Relaxed structures from a DFT study of gaseous PH(CF3); name: hydrido(trifluoromethyl)phosphorus

They can include metastable forms and fragments. An ion may have rearranged or come apart. Learned potentials proposed many of the starting structures.

The neutral form of PH(CF3) (1 C, 3 F, 1 H and 1 P atoms, doublet), relaxed in ωB97X-D3(BJ):
6
pbc="F F F"
P -1.217 0.086 -0.896
H -0.41 1.02 -1.592
F 1.268 -0.689 -0.198
C 0.141 -0.213 0.368
F 0.474 0.91 1.033
F -0.256 -1.115 1.284

The cation of PH(CF3) (1 C, 3 F, 1 H and 1 P atoms, charge +1, singlet), relaxed in ωB97X-D3(BJ):
6
pbc="F F F"
P -0.613 0.828 -0.53
H 0.706 1.197 -0.922
F 0.534 -1.632 -0.733
C 0.09 -0.774 0.073
F -0.74 1.543 0.851
F 0.023 -1.162 1.261

The anion of PH(CF3) (1 C, 3 F, 1 H and 1 P atoms, charge -1, singlet), relaxed in ωB97X-D3(BJ):
6
pbc="F F F"
P -0.953 0.453 -1.115
H 0.161 1.255 -1.497
F 1.138 -0.96 0.011
C -0.01 -0.251 0.312
F 0.44 0.645 1.264
F -0.775 -1.142 1.025
